Relaxed point defects in AgAlIn2Sb2Te2 (P-4m2)

Each is one defect in a periodic cell, named by the atoms that it adds and removes. Nearby atoms may have rearranged, and its site needn't be the most stable one. Unless it was free, the lattice is the bulk crystal's, which may come from another functional.

One Te vacancy (Ag8Al8In16Sb16Te15), relaxed in r2SCAN+rVV10:
63
Lattice="8.9861 8.9861 0 -8.9861 8.9861 0 0 17.9722 12.929" pbc="T T T"
Ag -4.555 8.978 0.112
Ag 4.556 8.978 0.112
Ag -4.555 13.488 0.112
Ag 4.556 13.488 0.112
Te -2.036 4.452 1.48
Te 2.038 4.452 1.48
Te -6.948 9.028 1.48
Te 6.95 9.028 1.48
Te -2.229 8.954 1.611
Te 2.231 8.954 1.611
Te -2.229 13.512 1.611
Te 2.231 13.512 1.611
In -2.212 20.219 3.238
In 2.214 20.219 3.238
In -2.238 11.233 3.295
In 2.24 11.233 3.295
In -6.764 15.653 3.283
In 6.766 15.653 3.283
In -2.22 15.799 3.283
In 2.222 15.799 3.283
Sb 0.001 11.233 5
Sb -4.492 15.726 4.999
Sb 4.494 15.726 4.999
Sb 0.001 15.76 5.027
Sb -4.472 20.219 4.952
Sb 0.001 20.219 4.994
Sb 4.473 20.219 4.952
Sb 0.001 24.679 5.027
Al 0.001 13.485 6.481
Al -4.47 18.005 6.502
Al 0.001 18.004 6.531
Al 4.471 18.005 6.502
Al -4.47 22.434 6.502
Al 0.001 22.434 6.531
Al 4.471 22.434 6.502
Al 0.001 26.954 6.481
Sb -2.248 13.484 7.977
Sb 2.25 13.484 7.977
Sb -6.736 17.968 7.977
Sb 6.738 17.968 7.977
Sb -2.224 18.104 8.053
Sb 2.226 18.104 8.053
Sb -2.224 22.335 8.053
Sb 2.226 22.335 8.053
In -2.255 15.778 9.622
In 2.256 15.778 9.622
In -2.255 24.66 9.622
In 2.256 24.66 9.622
In -6.698 20.219 9.67
In 6.7 20.219 9.67
In -1.937 20.219 10.035
In 1.939 20.219 10.035
Te 0.001 16.022 11.353
Te 0.001 24.416 11.353
Te -4.492 24.712 11.352
Te 4.494 24.712 11.352
Te -4.527 29.205 11.415
Te 0.001 29.205 11.377
Te 4.528 29.205 11.415
Ag 0.001 18.842 11.909
Ag 0.001 21.596 11.909
Ag 0.001 26.814 12.849
Ag 0.001 31.597 12.849
